Relaxed structures: P63/mmc Be(0001) on P-3m1 HfTe2(0001)

3 cells of Be(0001) on 1 of HfTe2(0001), with [01-10] along [11-20]; the film is strained by +1.2% and +1.2% in the plane and +0.1% along its normal. The learned potential PET-MAD placed the film on the substrate, for up to three pairs of terminations. DFT then relaxed up to 6 Å on each side of the interface, with the rest of the substrate held and the rest of the film rigid, and the same atoms of each slab alone.

The interface (18 Be, 2 Hf and 4 Te atoms), relaxed in r2SCAN+rVV10:
24
Lattice="3.9641 0 0 -1.982 3.433 0 0 0 35.84" pbc="T T F"
Te 1.979 1.141 6.744
Hf 1.978 3.424 8.498
Te -0.004 2.288 10.245
Te 2.019 1.127 13.521
Hf -1.95 3.42 15.264
Te 0.036 2.273 17.019
Be 0.084 2.271 19.967
Be 2.063 1.128 20.131
Be -1.9 3.418 20.134
Be 0.749 1.122 21.912
Be -1.245 2.27 21.909
Be 0.747 3.423 21.916
Be 2.063 1.124 23.733
Be 0.082 2.266 23.688
Be -1.899 3.412 23.729
Be 0.745 1.125 25.521
Be -1.237 2.27 25.521
Be 0.745 3.414 25.521
Be 2.066 1.125 27.306
Be 0.084 2.269 27.306
Be -1.899 3.414 27.306
Be 0.745 1.123 29.13
Be -1.237 2.267 29.13
Be 0.745 3.411 29.13

The slab of P-3m1 HfTe2(0001) alone (2 Hf and 4 Te atoms), relaxed in r2SCAN+rVV10:
6
Lattice="3.9641 0 0 -1.982 3.433 0 0 0 24" pbc="T T F"
Te 1.979 1.141 6.842
Hf 1.978 3.424 8.596
Te -0.004 2.288 10.344
Te 1.982 1.146 13.656
Hf 1.983 3.429 15.406
Te -0.001 2.292 17.158

The strained slab of P63/mmc Be(0001) alone (18 Be atoms), relaxed in r2SCAN+rVV10:
18
Lattice="3.9641 0 0 -1.982 3.433 0 0 0 22.4" pbc="T T F"
Be 2.07 1.12 6.675
Be 0.088 2.264 6.675
Be -1.894 3.408 6.675
Be 0.748 1.12 8.496
Be -1.234 2.264 8.496
Be 0.748 3.409 8.496
Be 2.065 1.115 10.293
Be 0.083 2.259 10.293
Be -1.899 3.403 10.293
Be 0.745 1.119 12.09
Be -1.237 2.263 12.09
Be 0.745 3.408 12.09
Be 2.066 1.119 13.875
Be 0.084 2.263 13.875
Be -1.898 3.407 13.875
Be 0.745 1.116 15.699
Be -1.237 2.26 15.699
Be 0.745 3.405 15.699
